Relaxed structures from a DFT study of Ti on Mo's site at the ⟨100⟩ edge dislocation in Mo (Im-3m)

They can include metastable forms and reference structures, such as a clean host or a free molecule. Learned potentials proposed many of the starting structures, and made any amorphous part.

The defect in the dipole's cell (Mo587Ti), relaxed in PBEsol with the first 380 atoms held:
588
Lattice="33.1361 0 0 0.0801 30.9729 2.2131 0 0 8.8525" pbc="T T T"
Mo 2.434 0.115 2.214
Mo 15.677 0.063 2.215
Mo 5.752 0.269 2.214
Mo 12.323 0.321 2.215
Mo 9.05 0.395 2.215
Mo 23.997 1.814 2.214
Mo 20.755 1.873 2.214
Mo 27.247 1.895 2.215
Mo 30.522 2.029 2.214
Mo 17.471 2.063 2.214
Mo 0.67 2.172 2.214
Mo 3.99 2.324 2.214
Mo 14.122 2.3 2.215
Mo 7.349 2.524 2.214
Mo 10.694 2.629 2.215
Mo 22.416 4.029 2.215
Mo 25.617 4.036 2.215
Mo 19.206 4.133 2.215
Mo 28.83 4.128 2.214
Mo 15.973 4.303 2.215
Mo 32.056 4.253 2.214
Mo 2.166 4.386 2.214
Mo 5.458 4.538 2.214
Mo 12.685 4.525 2.216
Mo 8.857 4.796 2.215
Mo 24.039 6.228 2.215
Mo 20.884 6.273 2.215
Mo 27.196 6.273 2.215
Mo 17.724 6.394 2.215
Mo 30.359 6.372 2.214
Mo 0.39 6.494 2.215
Mo 3.573 6.622 2.215
Mo 11.289 6.626 2.218
Mo 14.548 6.554 2.215
Mo 6.757 6.777 2.215
Mo 19.416 8.543 2.215
Mo 22.511 8.459 2.215
Mo 25.614 8.457 2.215
Mo 28.721 8.528 2.214
Mo 31.82 8.642 2.214
Mo 16.344 8.687 2.215
Mo 1.76 8.773 2.214
Mo 13.34 8.846 2.216
Mo 4.787 8.926 2.214
Mo 7.712 9.121 2.216
Mo 10.466 9.086 2.216
Mo 21.018 10.728 2.215
Mo 24.078 10.677 2.214
Mo 27.144 10.715 2.214
Mo 30.202 10.817 2.214
Mo 17.98 10.856 2.215
Mo 0.104 10.951 2.214
Mo 14.979 11.032 2.215
Mo 3.113 11.105 2.214
Mo 12.019 11.245 2.215
Mo 6.087 11.284 2.215
Mo 9.059 11.44 2.216
Mo 31.664 13.139 2.214
Mo 16.539 13.212 2.215
Mo 1.531 13.295 2.214
Mo 13.554 13.409 2.215
Mo 4.524 13.46 2.214
Mo 7.526 13.598 2.215
Mo 10.556 13.59 2.215
Mo 33.128 15.487 2.214
Mo 2.993 15.645 2.214
Mo 6.005 15.781 2.215
Mo 9.036 15.83 2.215
Mo 12.066 15.757 2.214
Mo 1.456 17.835 2.215
Mo 13.58 17.935 2.214
Mo 4.477 17.969 2.215
Mo 10.555 18.044 2.214
Mo 7.514 18.054 2.215
Mo 2.918 20.157 2.215
Mo 12.102 20.246 2.214
Mo 5.977 20.26 2.215
Mo 9.043 20.297 2.214
Mo 4.4 22.446 2.214
Mo 7.506 22.517 2.214
Mo 10.61 22.515 2.213
Mo 2.761 24.602 2.214
Mo 5.925 24.702 2.214
Mo 9.081 24.747 2.214
Mo 12.236 24.702 2.214
Mo 1.064 26.721 2.214
Mo 4.29 26.847 2.214
Mo 13.915 26.841 2.214
Mo 7.504 26.938 2.214
Mo 10.705 26.945 2.214
Mo 32.45 28.802 2.214
Mo 2.599 28.945 2.214
Mo 15.65 28.911 2.214
Mo 5.874 29.08 2.214
Mo 12.366 29.101 2.214
Mo 9.124 29.161 2.214
Mo 17.444 30.911 2.214
Mo 30.687 30.859 2.214
Mo 0.778 0.038 4.427
Mo 4.091 0.192 4.427
Mo 13.983 0.196 4.428
Mo 7.407 0.346 4.428
Mo 10.68 0.395 4.428
Mo 22.375 1.824 4.427
Mo 25.617 1.842 4.427
Mo 19.115 1.961 4.427
Mo 28.881 1.958 4.428
Mo 32.161 2.1 4.427
Mo 2.322 2.247 4.427
Mo 15.801 2.174 4.428
Mo 5.661 2.414 4.427
Mo 12.339 2.514 4.428
Mo 9 2.595 4.428
Mo 24.013 4.018 4.428
Mo 20.811 4.069 4.428
Mo 27.222 4.077 4.428
Mo 17.583 4.215 4.428
Mo 30.44 4.188 4.428
Mo 0.538 4.319 4.428
Mo 14.342 4.405 4.428
Mo 3.791 4.456 4.427
Mo 7.144 4.661 4.428
Mo 10.455 4.899 4.429
Mo 22.459 6.238 4.428
Mo 25.615 6.241 4.428
Mo 19.301 6.326 4.428
Mo 28.774 6.317 4.427
Mo 31.938 6.432 4.428
Mo 16.128 6.475 4.428
Mo 1.97 6.557 4.427
Mo 12.932 6.615 4.43
Mo 5.148 6.69 4.428
Mo 8.415 6.878 4.427
Mo 24.06 8.447 4.428
Mo 20.96 8.493 4.428
Mo 27.167 8.486 4.428
Mo 17.872 8.609 4.428
Mo 30.271 8.582 4.427
Mo 0.225 8.705 4.427
Mo 3.281 8.844 4.428
Mo 14.824 8.769 4.429
Mo 11.86 8.926 4.429
Mo 6.259 9.002 4.428
Mo 9.098 9.301 4.43
Mo 22.546 10.692 4.428
Mo 25.611 10.685 4.427
Mo 19.496 10.786 4.428
Mo 28.675 10.76 4.427
Mo 16.474 10.94 4.428
Mo 31.725 10.88 4.427
Mo 1.613 11.026 4.427
Mo 13.495 11.123 4.428
Mo 4.602 11.191 4.428
Mo 7.555 11.398 4.428
Mo 10.557 11.389 4.429
Mo 0.031 13.216 4.427
Mo 15.046 13.31 4.428
Mo 3.028 13.378 4.427
Mo 6.022 13.54 4.428
Mo 12.062 13.508 4.428
Mo 9.043 13.622 4.428
Mo 1.492 15.567 4.427
Mo 4.498 15.715 4.428
Mo 13.567 15.676 4.427
Mo 7.518 15.821 4.428
Mo 10.553 15.811 4.428
Mo 2.965 17.906 4.428
Mo 5.994 18.022 4.428
Mo 12.071 18.002 4.427
Mo 9.035 18.062 4.428
Mo 4.446 20.214 4.428
Mo 7.51 20.289 4.427
Mo 10.575 20.283 4.427
Mo 2.85 22.392 4.428
Mo 5.954 22.488 4.427
Mo 9.06 22.527 4.427
Mo 12.161 22.481 4.427
Mo 4.346 24.657 4.427
Mo 7.506 24.734 4.427
Mo 10.661 24.736 4.427
Mo 2.68 26.786 4.427
Mo 5.898 26.898 4.427
Mo 12.31 26.905 4.427
Mo 9.107 26.956 4.427
Mo 0.96 28.874 4.427
Mo 4.24 29.016 4.427
Mo 14.005 29.014 4.428
Mo 7.503 29.132 4.427
Mo 10.745 29.151 4.428
Mo 32.342 30.936 4.427
Mo 2.434 0.115 6.641
Mo 15.677 0.063 6.641
Mo 5.753 0.269 6.64
Mo 12.323 0.321 6.641
Mo 9.05 0.395 6.641
Mo 23.997 1.814 6.641
Mo 20.755 1.873 6.64
Mo 27.247 1.895 6.641
Mo 30.522 2.029 6.641
Mo 17.471 2.063 6.641
Mo 0.67 2.172 6.641
Mo 3.99 2.324 6.64
Mo 14.122 2.3 6.641
Mo 7.349 2.524 6.641
Mo 10.694 2.629 6.641
Mo 22.416 4.029 6.641
Mo 25.617 4.036 6.641
Mo 19.206 4.133 6.641
Mo 28.83 4.128 6.641
Mo 15.973 4.303 6.641
Mo 32.056 4.253 6.641
Mo 2.166 4.386 6.641
Mo 5.458 4.538 6.64
Mo 12.685 4.525 6.642
Mo 8.857 4.797 6.641
Mo 24.039 6.228 6.641
Mo 20.884 6.273 6.641
Mo 27.196 6.273 6.641
Mo 17.724 6.394 6.641
Mo 30.359 6.372 6.64
Mo 0.39 6.494 6.641
Mo 3.573 6.622 6.641
Mo 11.289 6.626 6.643
Mo 14.548 6.554 6.642
Mo 6.757 6.777 6.641
Mo 19.416 8.543 6.641
Mo 22.511 8.459 6.641
Mo 25.614 8.457 6.641
Mo 28.721 8.528 6.641
Mo 31.82 8.642 6.64
Mo 16.344 8.687 6.642
Mo 1.76 8.773 6.64
Mo 13.34 8.846 6.643
Mo 4.787 8.926 6.641
Mo 7.712 9.121 6.642
Mo 10.466 9.086 6.643
Mo 21.018 10.728 6.641
Mo 24.078 10.677 6.641
Mo 27.144 10.715 6.64
Mo 30.202 10.817 6.64
Mo 17.98 10.856 6.641
Mo 0.104 10.951 6.64
Mo 14.979 11.032 6.641
Mo 3.113 11.105 6.64
Mo 12.019 11.245 6.641
Mo 6.087 11.284 6.641
Mo 9.059 11.44 6.642
Mo 31.664 13.139 6.64
Mo 16.539 13.212 6.641
Mo 1.531 13.295 6.64
Mo 13.554 13.409 6.641
Mo 4.524 13.46 6.64
Mo 7.526 13.598 6.641
Mo 10.556 13.59 6.641
Mo 33.128 15.487 6.64
Mo 2.993 15.645 6.641
Mo 6.005 15.781 6.641
Mo 9.036 15.83 6.641
Mo 12.066 15.757 6.641
Mo 1.456 17.835 6.641
Mo 13.58 17.935 6.64
Mo 4.477 17.969 6.641
Mo 10.555 18.044 6.64
Mo 7.514 18.054 6.641
Mo 2.918 20.157 6.641
Mo 12.102 20.246 6.64
Mo 5.977 20.26 6.641
Mo 9.043 20.297 6.64
Mo 4.4 22.446 6.641
Mo 7.506 22.517 6.64
Mo 10.61 22.515 6.64
Mo 2.761 24.602 6.641
Mo 5.925 24.702 6.64
Mo 9.081 24.747 6.64
Mo 12.236 24.702 6.64
Mo 1.064 26.721 6.64
Mo 4.29 26.847 6.64
Mo 13.915 26.841 6.64
Mo 7.504 26.938 6.64
Mo 10.705 26.945 6.64
Mo 32.45 28.802 6.641
Mo 2.599 28.945 6.64
Mo 15.65 28.911 6.64
Mo 5.874 29.08 6.64
Mo 12.366 29.101 6.641
Mo 9.124 29.161 6.64
Mo 17.444 30.911 6.64
Mo 30.687 30.859 6.641
Mo 0.778 0.038 8.854
Mo 4.091 0.192 8.854
Mo 13.983 0.196 8.854
Mo 7.407 0.346 8.854
Mo 10.68 0.395 8.855
Mo 22.375 1.824 8.854
Mo 25.617 1.842 8.854
Mo 19.115 1.961 8.854
Mo 28.881 1.958 8.855
Mo 32.161 2.1 8.854
Mo 2.322 2.247 8.854
Mo 15.801 2.174 8.855
Mo 5.661 2.414 8.854
Mo 12.339 2.514 8.855
Mo 9 2.595 8.855
Mo 24.013 4.018 8.855
Mo 20.811 4.069 8.854
Mo 27.222 4.077 8.854
Mo 17.583 4.215 8.854
Mo 30.44 4.188 8.854
Mo 0.538 4.319 8.854
Mo 14.341 4.405 8.855
Mo 3.791 4.456 8.854
Mo 7.144 4.661 8.855
Mo 10.456 4.897 8.856
Mo 22.459 6.238 8.855
Mo 25.615 6.241 8.855
Mo 19.301 6.326 8.855
Mo 28.774 6.317 8.854
Mo 31.938 6.432 8.855
Mo 16.128 6.475 8.855
Mo 1.97 6.557 8.854
Mo 12.932 6.615 8.857
Mo 5.148 6.69 8.855
Mo 8.415 6.878 8.854
Mo 24.06 8.447 8.855
Mo 20.96 8.493 8.855
Mo 27.167 8.486 8.854
Mo 17.872 8.609 8.855
Mo 30.271 8.582 8.854
Mo 0.225 8.705 8.854
Mo 3.281 8.844 8.854
Mo 14.824 8.769 8.856
Mo 11.86 8.926 8.856
Mo 6.259 9.002 8.855
Mo 9.098 9.301 8.856
Mo 22.546 10.692 8.854
Mo 25.611 10.685 8.854
Mo 19.496 10.786 8.855
Mo 28.675 10.76 8.854
Mo 16.474 10.94 8.855
Mo 31.725 10.88 8.854
Mo 1.613 11.026 8.854
Mo 13.495 11.123 8.855
Mo 4.602 11.192 8.854
Mo 7.555 11.398 8.854
Mo 10.557 11.389 8.855
Mo 0.031 13.216 8.854
Mo 15.046 13.31 8.855
Mo 3.028 13.378 8.854
Mo 6.022 13.54 8.855
Mo 12.062 13.508 8.855
Mo 9.043 13.622 8.855
Mo 1.492 15.567 8.854
Mo 4.498 15.715 8.855
Mo 13.567 15.676 8.854
Mo 7.518 15.821 8.855
Mo 10.553 15.811 8.854
Mo 2.965 17.906 8.854
Mo 5.994 18.022 8.855
Mo 12.071 18.002 8.854
Mo 9.035 18.062 8.854
Mo 4.446 20.214 8.854
Mo 7.51 20.289 8.854
Mo 10.575 20.283 8.854
Mo 2.85 22.392 8.854
Mo 5.954 22.488 8.854
Mo 9.06 22.527 8.854
Mo 12.161 22.481 8.854
Mo 4.346 24.657 8.854
Mo 7.506 24.734 8.854
Mo 10.661 24.736 8.853
Mo 2.68 26.786 8.854
Mo 5.898 26.898 8.854
Mo 12.31 26.905 8.854
Mo 9.107 26.956 8.854
Mo 0.96 28.874 8.854
Mo 4.24 29.016 8.854
Mo 14.005 29.014 8.854
Mo 7.503 29.132 8.854
Mo 10.745 29.151 8.854
Mo 32.342 30.936 8.854
Mo 22.566 12.93 2.214
Mo 25.607 12.921 2.213
Mo 19.54 13.039 2.215
Mo 28.644 13.004 2.214
Mo 24.084 15.143 2.213
Mo 21.056 15.22 2.213
Mo 27.115 15.196 2.211
Mo 30.127 15.331 2.214
Mo 18.055 15.393 2.215
Mo 15.066 15.583 2.214
Mo 22.566 17.384 2.214
Mo 25.593 17.372 2.217
Mo 28.595 17.514 2.213
Mo 19.569 17.566 2.212
Mo 31.589 17.679 2.215
Mo 16.582 17.763 2.214
Mo 24.063 19.541 2.205
Mo 21.102 19.729 2.216
Mo 27.035 19.69 2.216
Mo 18.142 19.943 2.214
Mo 30.007 19.871 2.214
Mo 33.016 20.023 2.215
Mo 15.142 20.119 2.214
Mo 25.407 21.841 2.209
Mo 22.657 21.881 2.213
Mo 28.334 22.047 2.208
Mo 19.783 22.128 2.206
Mo 31.36 22.201 2.213
Mo 1.301 22.333 2.215
Mo 16.778 22.287 2.212
Mo 13.705 22.432 2.214
Mo 26.359 24.193 2.215
Mo 21.845 24.349 2.194
Mo 18.577 24.42 2.214
Mo 29.545 24.351 2.214
Mo 32.728 24.48 2.214
Mo 15.399 24.579 2.214
Mo 24.259 26.179 2.215
Mo 20.44 26.446 2.212
Mo 27.656 26.432 2.212
Mo 30.953 26.587 2.214
Mo 17.15 26.67 2.214
Mo 22.426 28.348 2.214
Mo 25.769 28.448 2.213
Mo 29.129 28.649 2.216
Mo 19 28.673 2.214
Mo 24.071 30.581 2.214
Mo 20.796 30.654 2.213
Mo 27.368 30.706 2.215
Mo 24.086 12.912 4.427
Mo 21.05 12.974 4.428
Mo 27.127 12.954 4.427
Mo 18.036 13.119 4.428
Mo 30.156 13.068 4.427
Mo 22.567 15.163 4.427
Mo 25.603 15.151 4.427
Mo 19.554 15.298 4.428
Mo 28.622 15.258 4.427
Mo 31.628 15.408 4.428
Mo 16.561 15.488 4.427
Mo 24.077 17.351 4.427
Mo 27.098 17.435 4.427
Mo 21.059 17.467 4.427
Mo 30.092 17.598 4.428
Mo 18.076 17.665 4.427
Mo 33.089 17.759 4.428
Mo 15.085 17.856 4.427
Mo 22.566 19.579 4.426
Mo 25.564 19.569 4.427
Mo 28.517 19.784 4.427
Mo 19.629 19.852 4.427
Mo 31.507 19.949 4.428
Mo 16.649 20.035 4.427
Mo 1.396 20.094 4.428
Mo 13.625 20.189 4.427
Mo 24.024 21.673 4.425
Mo 21.269 22.044 4.425
Mo 26.851 21.972 4.427
Mo 29.83 22.131 4.427
Mo 18.307 22.205 4.426
Mo 32.891 22.269 4.428
Mo 15.254 22.365 4.427
Mo 24.7 24.098 4.428
Mo 27.964 24.281 4.427
Mo 20.197 24.356 4.425
Mo 31.148 24.416 4.428
Mo 1.182 24.542 4.427
Mo 16.997 24.498 4.427
Mo 13.821 24.648 4.427
Mo 22.655 26.086 4.426
Mo 25.973 26.314 4.427
Mo 29.326 26.516 4.428
Mo 18.783 26.567 4.427
Mo 32.581 26.654 4.427
Mo 15.539 26.759 4.427
Mo 24.119 28.38 4.427
Mo 20.779 28.461 4.426
Mo 27.458 28.558 4.428
Mo 30.797 28.727 4.428
Mo 17.321 28.8 4.427
Mo 22.44 30.58 4.427
Mo 25.713 30.627 4.427
Mo 19.137 30.778 4.427
Mo 29.029 30.781 4.428
Mo 22.566 12.93 6.641
Mo 25.607 12.921 6.641
Mo 19.54 13.039 6.641
Mo 28.644 13.004 6.639
Mo 24.084 15.143 6.64
Mo 21.056 15.22 6.642
Mo 27.115 15.196 6.642
Mo 30.127 15.331 6.64
Mo 18.055 15.393 6.641
Mo 15.066 15.583 6.64
Mo 22.566 17.383 6.639
Mo 25.593 17.372 6.637
Mo 28.595 17.514 6.642
Mo 19.569 17.566 6.641
Mo 31.589 17.679 6.641
Mo 16.582 17.763 6.64
Mo 24.063 19.541 6.647
Mo 21.102 19.729 6.637
Mo 27.035 19.69 6.637
Mo 18.142 19.943 6.64
Mo 30.006 19.87 6.641
Mo 33.016 20.023 6.641
Mo 15.142 20.119 6.64
Mo 25.407 21.841 6.644
Mo 22.657 21.88 6.637
Mo 28.333 22.047 6.647
Mo 19.783 22.128 6.645
Mo 31.36 22.201 6.642
Mo 1.301 22.332 6.64
Mo 16.778 22.287 6.641
Mo 13.705 22.431 6.64
Mo 26.359 24.193 6.639
Mo 18.576 24.42 6.639
Mo 29.545 24.351 6.64
Mo 32.728 24.48 6.64
Mo 15.399 24.579 6.639
Mo 24.259 26.179 6.64
Mo 20.439 26.446 6.639
Mo 27.656 26.432 6.643
Mo 30.953 26.587 6.641
Mo 17.15 26.67 6.64
Mo 22.426 28.348 6.64
Mo 25.77 28.448 6.642
Mo 29.129 28.649 6.64
Mo 19 28.673 6.64
Mo 24.071 30.581 6.64
Mo 20.796 30.654 6.64
Mo 27.368 30.706 6.64
Mo 21.845 24.349 6.654
Mo 24.086 12.912 8.853
Mo 21.05 12.973 8.854
Mo 27.127 12.953 8.853
Mo 18.036 13.119 8.854
Mo 30.156 13.069 8.853
Mo 22.568 15.164 8.853
Mo 25.604 15.155 8.853
Mo 19.553 15.297 8.854
Mo 28.624 15.257 8.853
Mo 31.63 15.407 8.854
Mo 16.56 15.487 8.854
Mo 24.077 17.351 8.853
Mo 27.092 17.445 8.853
Mo 21.065 17.474 8.853
Mo 30.089 17.598 8.854
Mo 18.078 17.665 8.853
Mo 33.088 17.759 8.854
Mo 15.086 17.857 8.853
Mo 22.566 19.593 8.852
Mo 25.561 19.575 8.853
Mo 28.522 19.782 8.854
Mo 19.627 19.852 8.853
Mo 31.509 19.948 8.854
Mo 16.648 20.034 8.853
Mo 1.396 20.094 8.854
Mo 13.625 20.188 8.853
Ti 24.008 21.675 8.852
Mo 26.837 21.971 8.853
Mo 21.274 22.056 8.852
Mo 29.835 22.13 8.854
Mo 18.3 22.205 8.852
Mo 32.893 22.269 8.854
Mo 15.25 22.365 8.853
Mo 24.738 24.094 8.854
Mo 27.974 24.279 8.853
Mo 20.19 24.361 8.851
Mo 31.148 24.417 8.854
Mo 1.182 24.542 8.853
Mo 16.994 24.499 8.853
Mo 13.821 24.648 8.853
Mo 22.649 26.09 8.852
Mo 25.958 26.305 8.853
Mo 29.322 26.517 8.854
Mo 18.781 26.57 8.853
Mo 32.581 26.654 8.853
Mo 15.538 26.759 8.854
Mo 24.12 28.382 8.853
Mo 20.78 28.462 8.853
Mo 27.464 28.562 8.854
Mo 30.8 28.727 8.854
Mo 17.319 28.8 8.853
Mo 22.44 30.581 8.853
Mo 25.713 30.627 8.854
Mo 19.137 30.778 8.853
Mo 29.027 30.78 8.854
